Relaxed structures: Zr3Ti6CN2

In Zr3Ti6CN2, a fraction x of the Zr atoms was replaced by Hf. Every composition used one cell of 12 atoms with 3 of these sites, and the atoms and the lattice relaxed.

Zr3Ti6CN2 (C2/m), relaxed in SCAN+rVV10 (VASP):
{"group": "C2/m", "cell": {"a": 7.696, "b": 8.541, "c": 5.586, "beta": 94.07}, "sites": [["C", "2c", 0, 0, 0.5], ["N", "4i", 0.1661, 0.5, 0.1674], ["Ti", "4g", 0, 0.3402, 0], ["Ti", "8j", 0.1677, 0.1625, 0.6685], ["Zr", "2d", 0, 0.5, 0.5], ["Zr", "4i", 0.167, 0, 0.1648]]}

Zr3Ti6CN2 (C2/m), relaxed in r2SCAN+D3(BJ)-ATM+SOC (our DFT code):
{"group": "C2/m", "cell": {"a": 7.685, "b": 8.539, "c": 5.581, "beta": 94.11}, "sites": [["C", "2c", 0, 0, 0.5], ["N", "4i", 0.166, 0.5, 0.1673], ["Ti", "4g", 0, 0.3404, 0], ["Ti", "8j", 0.1677, 0.1623, 0.6689], ["Zr", "2d", 0, 0.5, 0.5], ["Zr", "4i", 0.1671, 0, 0.1648]]}

Zr3Ti6CN2 (C2/m), relaxed in HSE03 (our DFT code):
{"group": "C2/m", "cell": {"a": 7.686, "b": 8.539, "c": 5.588, "beta": 94.21}, "sites": [["C", "2c", 0, 0, 0.5], ["N", "4i", 0.1662, 0.5, 0.1671], ["Ti", "4g", 0, 0.3417, 0], ["Ti", "8j", 0.1676, 0.1611, 0.6691], ["Zr", "2d", 0, 0.5, 0.5], ["Zr", "4i", 0.1671, 0, 0.1654]]}

HfZr2Ti6CN2 (Cm), relaxed in PBEsol (our DFT code):
{"group": "Cm", "cell": {"a": 7.622, "b": 8.487, "c": 5.523, "beta": 93.69}, "sites": [["C", "2a", 0.3346, 0.5, 0.3306], ["Hf", "2a", 0.0003, 0, 0.9985], ["N", "2a", 0.1659, 0, 0.6688], ["N", "2a", 0.4995, 0, 0.0008], ["Ti", "4b", 0.0011, 0.1626, 0.5023], ["Ti", "4b", 0.1658, 0.3373, 0.1633], ["Ti", "4b", 0.3332, 0.1599, 0.8343], ["Zr", "2a", 0.1665, 0.5, 0.6672], ["Zr", "2a", 0.3331, 0, 0.3342]]}

HfZr2Ti6CN2 (Cm), relaxed in LDA (VASP):
{"group": "Cm", "cell": {"a": 7.562, "b": 8.398, "c": 5.474, "beta": 93.59}, "sites": [["C", "2a", 0.3349, 0.5, 0.33], ["Hf", "2a", 0.0006, 0, 0.9977], ["N", "2a", 0.1656, 0, 0.6693], ["N", "2a", 0.4994, 0, 0.0011], ["Ti", "4b", 0.0012, 0.1635, 0.5022], ["Ti", "4b", 0.1658, 0.3363, 0.1632], ["Ti", "4b", 0.3331, 0.1609, 0.8345], ["Zr", "2a", 0.1666, 0.5, 0.6677], ["Zr", "2a", 0.3328, 0, 0.3344]]}

HfZr2Ti6CN2 (Cm), relaxed in SCAN+rVV10 (VASP):
{"group": "Cm", "cell": {"a": 7.667, "b": 8.528, "c": 5.561, "beta": 93.8}, "sites": [["C", "2a", 0.165, 0, 0.6708], ["Hf", "2a", 0.4998, 0.5, 0.002], ["N", "2a", 0.0005, 0.5, 0.9992], ["N", "2a", 0.3344, 0.5, 0.3297], ["Ti", "4b", 0.1664, 0.3398, 0.1651], ["Ti", "4b", 0.3344, 0.1628, 0.8364], ["Ti", "4b", 0.4991, 0.3374, 0.4986], ["Zr", "2a", 0.1676, 0.5, 0.6656], ["Zr", "2a", 0.3329, 0, 0.3325]]}

HfZr2Ti6CN2 (Cm), relaxed in r2SCAN+D3(BJ)-ATM+SOC (our DFT code):
{"group": "Cm", "cell": {"a": 7.664, "b": 8.529, "c": 5.56, "beta": 93.83}, "sites": [["C", "2a", 0.3349, 0.5, 0.33], ["Hf", "2a", 0.0005, 0, 0.998], ["N", "2a", 0.1657, 0, 0.6696], ["N", "2a", 0.4994, 0, 0.0006], ["Ti", "4b", 0.0009, 0.1623, 0.5022], ["Ti", "4b", 0.166, 0.3374, 0.1632], ["Ti", "4b", 0.3331, 0.16, 0.8345], ["Zr", "2a", 0.1664, 0.5, 0.6675], ["Zr", "2a", 0.3331, 0, 0.3343]]}

HfZr2Ti6CN2 (Cm), relaxed in HSE06 (our DFT code):
{"group": "Cm", "cell": {"a": 7.672, "b": 8.529, "c": 5.573, "beta": 93.96}, "sites": [["C", "2a", 0.1656, 0, 0.6687], ["Hf", "2a", 0.4997, 0.5, 0.0014], ["N", "2a", 0.0005, 0.5, 0.9997], ["N", "2a", 0.3339, 0.5, 0.3314], ["Ti", "4b", 0.1668, 0.3418, 0.1658], ["Ti", "4b", 0.334, 0.161, 0.8367], ["Ti", "4b", 0.4992, 0.3391, 0.4976], ["Zr", "2a", 0.1667, 0.5, 0.666], ["Zr", "2a", 0.3337, 0, 0.3327]]}

HfZr2Ti6CN2 (Cm), relaxed in HSE03 (our DFT code):
{"group": "Cm", "cell": {"a": 7.675, "b": 8.532, "c": 5.575, "beta": 94.0}, "sites": [["C", "2a", 0.3344, 0.5, 0.3312], ["Hf", "2a", 0.0004, 0, 0.9987], ["N", "2a", 0.1661, 0, 0.6686], ["N", "2a", 0.4995, 0, 0.0003], ["Ti", "4b", 0.0009, 0.1611, 0.5024], ["Ti", "4b", 0.166, 0.3389, 0.1633], ["Ti", "4b", 0.3332, 0.1584, 0.8342], ["Zr", "2a", 0.1663, 0.5, 0.6672], ["Zr", "2a", 0.3333, 0, 0.334]]}

HfZr2Ti6CN2 (Cm), relaxed in AM05 (SIESTA):
{"group": "Cm", "cell": {"a": 7.631, "b": 8.493, "c": 5.532, "beta": 93.85}, "sites": [["C", "2a", 0.3347, 0.5, 0.3304], ["Hf", "2a", 0.0002, 0, 0.999], ["N", "2a", 0.1657, 0, 0.6694], ["N", "2a", 0.4995, 0, 0.0006], ["Ti", "4b", 0.001, 0.1632, 0.5023], ["Ti", "4b", 0.1658, 0.3367, 0.1634], ["Ti", "4b", 0.3332, 0.1606, 0.8343], ["Zr", "2a", 0.1668, 0.5, 0.6665], ["Zr", "2a", 0.333, 0, 0.3342]]}

Hf2ZrTi6CN2 (Cm), relaxed in PBEsol (our DFT code):
{"group": "Cm", "cell": {"a": 7.608, "b": 8.479, "c": 5.507, "beta": 93.49}, "sites": [["C", "2a", 0.168, 0, 0.664], ["Hf", "2a", 0.1663, 0.5, 0.6673], ["Hf", "2a", 0.3339, 0, 0.3312], ["N", "2a", 0.0004, 0.5, 0.9992], ["N", "2a", 0.3316, 0.5, 0.3369], ["Ti", "4b", 0.1665, 0.34, 0.1676], ["Ti", "4b", 0.3346, 0.1629, 0.8347], ["Ti", "4b", 0.4989, 0.337, 0.4976], ["Zr", "2a", 0.4996, 0.5, 0.0014]]}

Hf2ZrTi6CN2 (Cm), relaxed in HSE06 (our DFT code):
{"group": "Cm", "cell": {"a": 7.662, "b": 8.518, "c": 5.561, "beta": 93.82}, "sites": [["C", "2a", 0.1678, 0, 0.6647], ["Hf", "2a", 0.1666, 0.5, 0.6672], ["Hf", "2a", 0.3337, 0, 0.3313], ["N", "2a", 0.0005, 0.5, 0.9997], ["N", "2a", 0.3317, 0.5, 0.3358], ["Ti", "4b", 0.1666, 0.3416, 0.1674], ["Ti", "4b", 0.3343, 0.1612, 0.835], ["Ti", "4b", 0.4992, 0.3388, 0.4975], ["Zr", "2a", 0.4996, 0.5, 0.0014]]}

Hf2ZrTi6CN2 (Cm), relaxed in HSE03 (our DFT code):
{"group": "Cm", "cell": {"a": 7.665, "b": 8.521, "c": 5.563, "beta": 93.84}, "sites": [["C", "2a", 0.3322, 0.5, 0.3353], ["Hf", "2a", 0.1663, 0.5, 0.6685], ["Hf", "2a", 0.3334, 0, 0.3328], ["N", "2a", 0.1682, 0, 0.6641], ["N", "2a", 0.4996, 0, 0.0004], ["Ti", "4b", 0.0008, 0.1613, 0.5025], ["Ti", "4b", 0.1657, 0.3387, 0.165], ["Ti", "4b", 0.3334, 0.1585, 0.8326], ["Zr", "2a", 0.0004, 0, 0.9987]]}

Hf2ZrTi6CN2 (Cm), relaxed in AM05 (SIESTA):
{"group": "Cm", "cell": {"a": 7.618, "b": 8.486, "c": 5.514, "beta": 93.66}, "sites": [["C", "2a", 0.332, 0.5, 0.3361], ["Hf", "2a", 0.166, 0.5, 0.6681], ["Hf", "2a", 0.3338, 0, 0.3328], ["N", "2a", 0.1685, 0, 0.6629], ["N", "2a", 0.4996, 0, 0.0006], ["Ti", "4b", 0.001, 0.1635, 0.5023], ["Ti", "4b", 0.1655, 0.3365, 0.1653], ["Ti", "4b", 0.3335, 0.1608, 0.8325], ["Zr", "2a", 0.0002, 0, 0.9993]]}

Hf3Ti6CN2 (C2/m), relaxed in PBEsol (our DFT code):
{"group": "C2/m", "cell": {"a": 7.591, "b": 8.474, "c": 5.491, "beta": 93.29}, "sites": [["C", "2b", 0, 0.5, 0], ["Hf", "2a", 0, 0, 0], ["Hf", "4i", 0.167, 0.5, 0.6653], ["N", "4i", 0.1663, 0, 0.6674], ["Ti", "4h", 0, 0.1603, 0.5], ["Ti", "8j", 0.1677, 0.3369, 0.1689]]}

Hf3Ti6CN2 (C2/m), relaxed in SCAN+rVV10 (VASP):
{"group": "C2/m", "cell": {"a": 7.61, "b": 8.502, "c": 5.509, "beta": 93.3}, "sites": [["C", "2b", 0, 0.5, 0], ["Hf", "2a", 0, 0, 0], ["Hf", "4i", 0.1667, 0.5, 0.665], ["N", "4i", 0.1663, 0, 0.6675], ["Ti", "4h", 0, 0.1606, 0.5], ["Ti", "8j", 0.1675, 0.3364, 0.1686]]}

Hf3Ti6CN2 (C2/m), relaxed in r2SCAN+D3(BJ)-ATM+SOC (our DFT code):
{"group": "C2/m", "cell": {"a": 7.626, "b": 8.51, "c": 5.517, "beta": 93.36}, "sites": [["C", "2c", 0, 0, 0.5], ["Hf", "2d", 0, 0.5, 0.5], ["Hf", "4i", 0.1671, 0, 0.1649], ["N", "4i", 0.1661, 0.5, 0.1673], ["Ti", "4g", 0, 0.3395, 0], ["Ti", "8j", 0.1675, 0.163, 0.6689]]}

Hf3Ti6CN2 (C2/m), relaxed in HSE06 (our DFT code):
{"group": "C2/m", "cell": {"a": 7.649, "b": 8.509, "c": 5.547, "beta": 93.69}, "sites": [["C", "2c", 0, 0, 0.5], ["Hf", "2d", 0, 0.5, 0.5], ["Hf", "4i", 0.167, 0, 0.1654], ["N", "4i", 0.1661, 0.5, 0.1669], ["Ti", "4g", 0, 0.3414, 0], ["Ti", "8j", 0.1674, 0.1613, 0.6691]]}

Hf3Ti6CN2 (C2/m), relaxed in HSE03 (our DFT code):
{"group": "C2/m", "cell": {"a": 7.653, "b": 8.512, "c": 5.549, "beta": 93.7}, "sites": [["C", "2b", 0, 0.5, 0], ["Hf", "2a", 0, 0, 0], ["Hf", "4i", 0.167, 0.5, 0.6655], ["N", "4i", 0.1662, 0, 0.667], ["Ti", "4h", 0, 0.1588, 0.5], ["Ti", "8j", 0.1675, 0.3385, 0.1691]]}

Hf3Ti6CN2 (C2/m), relaxed in AM05 (SIESTA):
{"group": "C2/m", "cell": {"a": 7.6, "b": 8.481, "c": 5.496, "beta": 93.46}, "sites": [["C", "2b", 0, 0.5, 0], ["Hf", "2a", 0, 0, 0], ["Hf", "4i", 0.1669, 0.5, 0.6657], ["N", "4i", 0.1663, 0, 0.6672], ["Ti", "4h", 0, 0.1611, 0.5], ["Ti", "8j", 0.1676, 0.3363, 0.1689]]}
